Relaxed structures from a DFT study of a 4-layer stack of BN in Ab Bc Cb Ba stacking; sites lettered from the bottom, anions in capitals

They can include metastable forms, forms that only their symmetry keeps from distorting, and reference structures, such as a clean host or a free molecule. Many lattices were held, and may come from another functional.

A free-standing sheet (4 B and 4 N atoms), relaxed in r2SCAN+rVV10:
8
Lattice="2.1632 -1.2489 0 2.1632 1.2489 0 0 0 24" pbc="T T F"
N 0 0 7.084
B 1.442 0 7.086
N 1.442 0 10.362
B 2.884 0 10.363
B 1.442 0 13.639
N 2.884 0 13.639
B 0 0 16.913
N 1.442 0 16.915

A free-standing sheet (4 B and 4 N atoms), relaxed in rev-vdW-DF2:
8
Lattice="2.1726 -1.2544 0 2.1726 1.2544 0 0 0 24" pbc="T T F"
N 0 0 7.088
B 1.448 0 7.09
N 1.448 0 10.362
B 2.897 0 10.363
B 1.448 0 13.639
N 2.897 0 13.639
B 0 0 16.909
N 1.448 0 16.909

A free-standing sheet (4 B and 4 N atoms), relaxed in optB86b-vdW:
8
Lattice="2.1739 -1.2551 0 2.1739 1.2551 0 0 0 24" pbc="T T F"
N 0 0 7.109
B 1.449 0 7.11
N 1.449 0 10.368
B 2.899 0 10.369
B 1.449 0 13.633
N 2.899 0 13.633
B 0 0 16.888
N 1.449 0 16.889

A free-standing sheet (4 B and 4 N atoms), relaxed in LDA:
8
Lattice="2.156 -1.2447 0 2.156 1.2447 0 0 0 24" pbc="T T F"
N 0 0 7.145
B 1.437 0 7.147
N 1.437 0 10.374
B 2.875 0 10.375
B 1.437 0 13.628
N 2.875 0 13.628
B 0 0 16.851
N 1.437 0 16.852
